Relaxed structures: Pmmn CuTe(001) on F-43m ZnS(110)

5 cells of CuTe(001) on 3 of ZnS(110), with [010] along [1-10]; the film is strained by +0.9% and −4.7% in the plane and +2.0% along its normal. The learned potential PET-MAD placed the film on the substrate, for up to three pairs of terminations. DFT then relaxed up to 6 Å on each side of the interface, with the rest of the substrate held and the rest of the film rigid, and the same atoms of each slab alone.

The interface (20 Cu, 30 S, 20 Te and 30 Zn atoms), relaxed in r2SCAN+rVV10:
100
Lattice="3.7975 0 0 0 16.1114 0 0 0 44.8" pbc="T T F"
S 3.796 4.121 6.713
S 3.796 9.491 6.713
S 3.796 14.861 6.713
Zn 1.896 3.067 7.278
Zn 1.896 8.438 7.278
Zn 1.896 13.809 7.278
Zn 0.002 5.366 8.653
Zn 0.002 10.737 8.653
Zn 0.002 16.107 8.653
S 1.9 1.343 8.754
S 1.9 6.714 8.754
S 1.9 12.084 8.754
S 0.001 4.047 10.611
S 0.001 9.418 10.611
S 0.001 14.788 10.611
Zn 1.9 2.696 10.661
Zn 1.9 8.066 10.661
Zn 1.9 13.437 10.661
Zn 0 0 12.531
S 1.899 1.343 12.531
Zn 0 5.37 12.531
S 1.899 6.713 12.531
Zn 0 10.741 12.531
S 1.899 12.084 12.531
Zn 1.899 2.685 14.43
S 0 4.028 14.43
Zn 1.899 8.056 14.43
S 0 9.398 14.43
Zn 1.899 13.426 14.43
S 0 14.769 14.43
Zn 0 0 16.329
S 1.899 1.343 16.329
Zn 0 5.37 16.329
S 1.899 6.713 16.329
Zn 0 10.741 16.329
S 1.899 12.084 16.329
Zn 1.899 2.685 18.227
S 0 4.028 18.227
Zn 1.899 8.056 18.227
S 0 9.398 18.227
Zn 1.899 13.426 18.227
S 0 14.769 18.227
Zn 3.797 0.012 20.099
S 1.898 1.354 20.128
Zn 3.797 5.392 20.101
S 1.898 6.738 20.145
Zn 3.797 10.742 20.118
S 1.898 12.093 20.139
S 3.795 4.021 21.994
S 3.797 9.399 22.038
S 3.796 14.767 21.998
Zn 1.896 2.682 22.068
Zn 1.898 8.045 22.112
Zn 1.898 13.421 22.084
Zn 3.795 0.354 23.504
Zn 3.796 5.67 23.557
Zn 3.796 11.096 23.564
S 1.897 1.446 24.009
S 1.897 6.773 24.035
S 1.897 12.206 24.037
Te 3.795 4.398 27.027
Te 3.796 1.18 27.144
Te 3.795 7.659 27.105
Te 3.795 10.815 27.091
Te 3.795 14.095 27.054
Cu 1.897 4.421 28.76
Cu 1.897 7.621 28.829
Cu 1.897 10.859 28.819
Cu 1.897 14.061 28.785
Cu 1.897 1.193 28.864
Cu 3.795 6.007 29.237
Cu 3.796 12.479 29.242
Cu 3.796 2.834 29.263
Cu 3.795 9.233 29.28
Cu 3.796 15.653 29.266
Te 1.897 2.825 30.988
Te 1.897 6.003 30.973
Te 1.897 9.247 31.001
Te 1.897 12.462 30.975
Te 1.897 15.673 30.994
Te 3.796 1.188 34.263
Te 3.796 4.41 34.263
Te 3.796 7.632 34.263
Te 3.796 10.854 34.263
Te 3.796 14.077 34.263
Cu 1.898 1.194 35.995
Cu 1.898 4.416 35.995
Cu 1.898 7.639 35.995
Cu 1.898 10.861 35.995
Cu 1.898 14.083 35.995
Cu 3.795 2.801 36.441
Cu 3.795 6.024 36.441
Cu 3.795 9.246 36.441
Cu 3.795 12.468 36.441
Cu 3.795 15.69 36.441
Te 1.895 2.796 38.18
Te 1.895 6.019 38.18
Te 1.895 9.241 38.18
Te 1.895 12.463 38.18
Te 1.895 15.685 38.18

The strained slab of Pmmn CuTe(001) alone (20 Cu and 20 Te atoms), relaxed in r2SCAN+rVV10:
40
Lattice="3.7975 0 0 0 16.1114 0 0 0 25.6" pbc="T T F"
Te 3.791 1.196 7.268
Te 3.791 4.421 7.268
Te 3.79 7.642 7.269
Te 3.79 10.864 7.268
Te 3.79 14.086 7.27
Cu 1.892 1.199 9.002
Cu 1.892 4.419 9.001
Cu 1.892 7.643 9.002
Cu 1.892 10.864 9.002
Cu 1.892 14.084 9.003
Cu 3.791 2.809 9.437
Cu 3.791 6.031 9.438
Cu 3.79 9.255 9.439
Cu 3.79 12.472 9.44
Cu 3.791 15.699 9.437
Te 1.892 2.81 11.165
Te 1.892 6.032 11.165
Te 1.892 9.252 11.166
Te 1.891 12.476 11.166
Te 1.892 15.697 11.164
Te 3.795 1.192 14.39
Te 3.795 4.414 14.39
Te 3.795 7.636 14.39
Te 3.795 10.858 14.39
Te 3.795 14.081 14.39
Cu 1.897 1.198 16.122
Cu 1.897 4.42 16.122
Cu 1.897 7.643 16.122
Cu 1.897 10.865 16.122
Cu 1.897 14.087 16.122
Cu 3.794 2.805 16.567
Cu 3.794 6.027 16.567
Cu 3.794 9.25 16.567
Cu 3.794 12.472 16.567
Cu 3.794 15.694 16.567
Te 1.894 2.8 18.307
Te 1.894 6.022 18.307
Te 1.894 9.245 18.307
Te 1.894 12.467 18.307
Te 1.894 15.689 18.307
